Relaxed structures: P63/mmc TiSe(10-10) on P4/mmm NbIr(101)

3 cells of TiSe(10-10) on 5 of NbIr(101), with [1-213] along [12-1]; the film is strained by +2.7% and −3.7% in the plane and +0.5% along its normal. The learned potential PET-MAD placed the film on the substrate, for up to three pairs of terminations. DFT then relaxed up to 6 Å on each side of the interface, with the rest of the substrate held and the rest of the film rigid, and the same atoms of each slab alone.

The interface (30 Ir, 30 Nb, 24 Se and 24 Ti atoms), relaxed in r2SCAN+rVV10:
108
Lattice="-5.7058 4.7974 0 -8.5587 -4.7974 0 0 0 38.4" pbc="T T F"
Nb -8.558 -4.423 7.043
Nb -11.411 0.374 7.043
Nb -8.558 0.374 7.043
Nb -5.705 0.374 7.043
Nb -2.852 0.374 7.043
Ir -9.981 -2.025 7.235
Ir -7.128 -2.025 7.235
Ir -4.275 -2.025 7.235
Ir -7.128 2.772 7.235
Ir -4.275 2.772 7.235
Ir -12.838 0.454 9.264
Ir -9.985 0.454 9.264
Ir -7.132 0.454 9.264
Ir -4.279 0.454 9.264
Ir -1.427 0.454 9.264
Nb -11.412 -1.98 9.487
Nb -8.56 -1.98 9.487
Nb -5.707 -1.98 9.487
Nb -8.56 2.817 9.487
Nb -5.707 2.817 9.487
Ir -9.985 -2.691 11.708
Ir -7.132 -2.691 11.708
Nb -11.412 -0.292 11.708
Nb -8.559 -0.292 11.708
Nb -5.706 -0.292 11.708
Nb -2.853 -0.292 11.708
Ir -9.985 2.107 11.708
Ir -7.132 2.106 11.708
Ir -4.279 2.106 11.708
Nb -5.706 4.505 11.708
Nb -8.559 -3.393 14.002
Ir -12.838 -0.994 14.002
Ir -9.985 -0.994 14.002
Ir -7.132 -0.994 14.002
Ir -4.279 -0.994 14.002
Nb -11.412 1.404 14.002
Nb -8.559 1.404 14.002
Nb -5.706 1.404 14.002
Nb -2.853 1.404 14.002
Ir -7.132 3.803 14.002
Nb -11.41 -1.761 16.253
Nb -8.567 -1.695 16.274
Nb -5.714 -1.706 16.315
Ir -1.403 0.623 16.311
Ir -12.846 0.703 16.303
Ir -9.992 0.697 16.27
Ir -7.11 0.696 16.329
Nb -8.524 3.063 16.276
Nb -5.636 3.092 16.326
Ir -4.299 0.648 16.358
Ir -9.957 -2.451 18.449
Nb -11.473 -0.008 18.481
Nb -8.571 -0.014 18.465
Ir -9.977 2.341 18.517
Nb -2.885 0.03 18.559
Ir -7.143 -2.428 18.704
Nb -5.773 -0.023 18.685
Ir -7.104 2.433 18.654
Ir -4.308 2.426 18.693
Nb -5.703 4.768 18.702
Se -3.918 -1.259 20.618
Se -2.644 1.944 20.568
Ti -8.699 -1.951 20.692
Se -10.12 0.138 20.703
Ti -7.905 1.569 20.835
Ti -5.996 -2.727 21.095
Ti -1.577 -0.224 21.219
Ti -12.578 -0.913 21.389
Ti -4.852 0.911 21.375
Se -7.015 -0.502 22.268
Se -8.077 -3.716 22.399
Se -6.157 2.718 22.428
Se -10.936 -1.312 23.425
Se -3.237 0.299 23.366
Se -9.974 1.907 23.386
Ti -5.408 -0.85 24.337
Ti -12.085 0.699 24.338
Ti -4.483 2.275 24.341
Ti -8.755 -0.082 24.439
Ti -7.818 3.093 24.433
Ti -9.696 -3.278 24.451
Se -7.547 -2.089 25.392
Se -6.616 1.092 25.395
Se -5.666 4.291 25.4
Se -3.773 -1.296 26.367
Se -10.43 0.303 26.367
Se -2.822 1.902 26.367
Ti -5.87 -2.503 27.408
Ti -9.287 -1.689 27.408
Ti -12.527 -0.904 27.408
Ti -1.679 -0.089 27.408
Ti -4.919 0.695 27.408
Ti -8.336 1.51 27.408
Se -8.054 -3.694 28.221
Se -7.103 -0.496 28.221
Se -6.152 2.702 28.221
Se -10.908 -1.294 29.512
Se -3.3 0.305 29.512
Se -9.957 1.905 29.512
Ti -9.526 -3.345 30.112
Ti -5.63 -0.844 30.11
Ti -8.575 -0.146 30.112
Ti -12.287 0.755 30.11
Ti -4.679 2.354 30.11
Ti -7.624 3.052 30.112
Se -7.579 -2.094 31.425
Se -6.628 1.104 31.425
Se -5.677 4.302 31.425

The strained slab of P63/mmc TiSe(10-10) alone (24 Se and 24 Ti atoms), relaxed in r2SCAN+rVV10:
48
Lattice="-5.7058 4.7974 0 -8.5587 -4.7974 0 0 0 25.6" pbc="T T F"
Se -3.743 -1.308 7.248
Se -10.399 0.291 7.247
Se -2.792 1.891 7.248
Ti -5.714 -2.549 8.52
Ti -9.378 -1.665 8.52
Ti -12.37 -0.949 8.519
Ti -1.771 -0.067 8.519
Ti -4.762 0.65 8.52
Ti -8.428 1.532 8.519
Se -8.022 -3.706 9.133
Se -7.07 -0.508 9.133
Se -6.12 2.69 9.133
Se -10.875 -1.308 10.414
Se -3.267 0.291 10.414
Se -9.923 1.89 10.414
Ti -9.639 -3.325 11.195
Ti -5.454 -0.89 11.195
Ti -8.688 -0.127 11.195
Ti -12.11 0.71 11.194
Ti -4.503 2.308 11.195
Ti -7.737 3.072 11.195
Se -7.546 -2.107 12.278
Se -6.596 1.091 12.277
Se -5.644 4.289 12.277
Se -3.741 -1.305 13.285
Se -10.397 0.294 13.285
Se -2.79 1.893 13.285
Ti -5.837 -2.512 14.325
Ti -9.254 -1.698 14.325
Ti -12.494 -0.913 14.325
Ti -1.647 -0.099 14.325
Ti -4.886 0.686 14.325
Ti -8.303 1.5 14.325
Se -8.021 -3.704 15.138
Se -7.071 -0.505 15.138
Se -6.12 2.693 15.138
Se -10.875 -1.303 16.429
Se -3.268 0.296 16.429
Se -9.924 1.895 16.429
Ti -9.493 -3.354 17.029
Ti -5.598 -0.853 17.027
Ti -8.542 -0.156 17.029
Ti -12.254 0.746 17.027
Ti -4.647 2.345 17.027
Ti -7.591 3.043 17.029
Se -7.547 -2.104 18.342
Se -6.596 1.095 18.342
Se -5.645 4.293 18.342
